Relaxed point defects in ScHf3N4 (Pm-3m)

Each is one defect in a periodic cell, named by the atoms that it adds and removes. Nearby atoms may have rearranged, and its site needn't be the most stable one. Unless it was free, the lattice is the bulk crystal's, which may come from another functional.

One interstitial He atom (HeHf24N32Sc8), relaxed in r2SCAN with the lattice free:
65
Lattice="9.0515 0.0071 0.0069 0.0071 9.0515 -0.0069 0.0069 -0.0069 9.0514" pbc="T T T"
N 6.78 0.008 0.004
Hf 6.795 2.274 0.012
Hf 2.252 6.775 0.006
N 4.518 6.79 -0.002
He 3.447 1.071 1.067
N 2.273 6.776 2.243
Hf 6.795 0.016 2.271
N 2.241 2.278 2.275
Hf 4.595 2.328 2.325
N 6.794 2.253 2.25
Hf 9.025 2.266 2.263
Hf 2.26 4.545 2.256
N 4.523 4.529 2.256
Hf 6.789 4.505 2.269
N 9.049 4.529 2.264
Hf 0.021 6.782 2.262
Hf 4.51 6.775 2.264
N 6.788 6.79 2.259
Hf 2.197 8.975 2.318
N 4.582 8.995 2.313
N 9.048 9.054 2.256
Hf 2.26 2.259 4.542
N 4.523 2.259 4.526
Hf 6.789 2.272 4.502
N 9.049 2.267 4.525
N 2.259 4.522 4.519
Sc 4.53 4.529 4.525
N 6.798 4.531 4.528
Sc 9.048 4.529 4.526
Hf 2.254 6.782 4.495
N 4.525 6.782 4.521
N 9.046 6.779 4.528
N 2.267 9.047 4.519
Sc 4.539 9.039 4.523
Sc 9.048 9.047 4.525
N 6.795 9.052 4.521
Hf 6.795 6.782 4.555
Hf 2.252 0.009 6.772
N 4.518 0.001 6.787
N 2.272 2.246 6.773
Hf 0.021 2.265 6.778
Hf 4.51 2.267 6.772
N 6.788 2.263 6.786
Hf 2.254 4.498 6.778
N 4.525 4.524 6.779
N 9.046 4.531 6.776
Hf 6.795 4.558 6.779
N 2.263 6.782 6.78
Hf 4.562 6.781 6.777
N 6.797 6.78 6.777
Hf 9.019 6.782 6.779
Hf 6.796 9.015 6.777
N 9.053 9.052 6.779
Hf 2.197 2.322 8.972
N 4.582 2.316 8.992
N 2.267 4.522 9.044
Sc 4.538 4.526 9.036
N 6.795 4.524 9.049
Sc 9.048 4.529 9.044
Hf 6.797 6.781 9.012
N 9.053 6.782 9.049
N 2.21 8.988 8.985
Sc 4.581 8.996 8.993
Sc 9.051 9.039 9.036
N 9.048 2.259 9.051

One Sc vacancy (Hf27N36Sc8), relaxed in r2SCAN:
71
Lattice="0 -4.5135 -9.0269 -9.0269 0 4.5135 -4.5135 9.0269 0" pbc="T T T"
Hf -4.516 -2.281 -6.768
N -2.254 -2.26 -6.773
N -4.511 -0.004 -6.769
Hf -2.259 0.002 -6.794
N -6.768 2.259 -6.774
Hf -4.515 2.302 -6.817
Hf -6.712 4.511 -6.82
N -4.508 4.514 -6.688
Hf -6.815 -2.304 -4.511
N -4.51 -2.255 -4.516
Hf -2.233 -2.255 -4.511
N 0 -2.257 -4.513
N -9.027 -2.174 -4.519
Sc -9.027 0.037 -4.518
N -6.769 -0.001 -4.521
Sc -4.511 -0.003 -4.516
N -2.258 -0.003 -4.517
Hf -11.333 2.315 -4.511
N -9.027 2.273 -4.522
Hf -6.749 2.272 -4.51
N -4.506 2.255 -4.515
Hf -2.257 2.257 -4.513
N -11.201 4.519 -4.514
Sc -8.99 4.518 -4.514
N -6.754 4.522 -4.513
Sc -4.509 4.514 -4.476
Hf -9.025 -2.306 -2.315
N -6.773 -2.261 -2.259
Hf -4.513 -2.257 -2.257
N -9.035 0 -2.273
Hf -6.785 0.004 -2.278
N -4.512 -0.007 -2.258
N -11.288 2.259 -2.259
Hf -9.023 2.278 -2.272
N -6.77 2.257 -2.257
N -2.253 2.254 -2.254
Hf -11.331 4.511 -2.302
N -9.028 4.521 -2.255
N -6.768 6.774 -2.254
Hf -2.21 0.002 -2.212
Hf -4.517 2.236 -2.242
Hf -6.755 4.51 -2.236
N -4.505 4.513 -2.241
Hf -4.516 6.82 -2.198
Sc -9.032 0 -0.037
N -6.786 -0.008 0
Sc -4.551 -0.005 0
N -2.339 -0.006 0
Hf -6.791 2.242 -0.004
N -4.514 2.241 0.008
Hf -2.207 2.198 -0.002
N -9.034 2.258 0.001
N -11.282 4.516 0.004
Sc -9.03 4.516 0.003
N -6.772 4.515 0.007
Sc -4.513 4.476 0.005
N -2.257 4.513 0
N -4.513 6.688 0.006
Hf -11.308 6.768 -0.002
N -9.031 6.769 0.003
Hf -6.725 6.817 -0.002
N -9.032 0 2.174
Hf -6.829 0.002 2.306
N -4.513 0 2.257
Hf -9.025 2.212 2.304
N -6.773 2.254 2.261
Hf -11.282 4.511 2.281
N -9.03 4.517 2.255
Hf -6.77 4.513 2.257
N -11.286 6.773 2.26
Hf -9.025 6.794 2.255

One Hf vacancy (Hf26N36Sc9), relaxed in r2SCAN:
71
Lattice="0 -4.5135 -9.0269 -9.0269 0 4.5135 -4.5135 9.0269 0" pbc="T T T"
N -4.508 -4.512 -6.772
Hf -4.561 -2.263 -6.77
N -2.33 -2.263 -6.768
Hf -2.196 -0.055 -6.769
N -4.505 -0.032 -6.763
Hf -4.514 2.208 -6.767
N -6.766 2.264 -6.762
N -4.512 4.39 -6.765
Hf -6.713 4.555 -6.766
N -9.031 -2.256 -4.631
Hf -2.185 -2.257 -4.557
Sc -4.508 4.551 -4.553
Sc -9.026 -4.47 -4.46
Hf -6.842 -2.257 -4.47
N -4.513 -2.257 -4.513
N -11.27 -0.01 -4.505
Sc -9.032 -0.038 -4.474
N -6.785 -0.008 -4.506
Sc -4.511 -0.024 -4.51
N -2.242 -0.01 -4.521
N -4.515 2.248 -4.505
Hf -11.279 2.257 -4.496
N -9.025 2.265 -4.522
Hf -6.77 2.257 -4.513
Hf -2.261 2.256 -4.531
N -11.298 4.523 -4.506
Sc -9.03 4.537 -4.517
N -6.755 4.521 -4.521
N -4.509 6.769 -4.396
N -6.697 -2.25 -2.258
Hf -6.827 -0.041 -2.261
N -4.519 -0.002 -2.255
Hf -2.239 0.002 -2.258
N -9.029 0.123 -2.262
N -6.774 2.249 -2.265
N -11.284 2.257 -2.257
Hf -9.026 2.306 -2.26
Hf -4.515 2.253 -2.253
N -2.256 2.256 -2.251
N -9.036 4.545 -2.264
Hf -6.751 4.527 -2.258
N -4.506 4.507 -2.252
Hf -11.344 4.569 -2.257
Hf -8.979 6.776 -2.257
N -6.743 6.778 -2.264
Hf -4.513 6.771 -2.211
Sc -9.028 -0.043 -0.054
N -6.783 -0.007 -0.009
Sc -4.513 0 0
N -2.244 0.007 0.009
N -4.506 2.248 0.007
N -9.033 2.263 -0.025
Hf -6.784 2.258 -0.018
Hf -2.199 2.255 0.04
N -11.297 4.523 -0.008
Sc -9.037 4.537 -0.015
N -6.77 4.513 0
Sc -4.503 4.49 0.015
Hf -11.342 6.772 -0.04
N -9.034 6.779 -0.007
Hf -6.756 6.769 0.018
N -4.508 6.764 0.025
Hf -9.028 2.256 2.211
N -9.027 0 2.257
Hf -6.788 -0.002 2.258
N -6.797 2.249 2.264
Hf -11.284 4.513 2.257
N -9.035 4.52 2.252
Hf -6.789 4.5 2.258
N -11.284 6.771 2.251
Hf -9.025 6.774 2.253
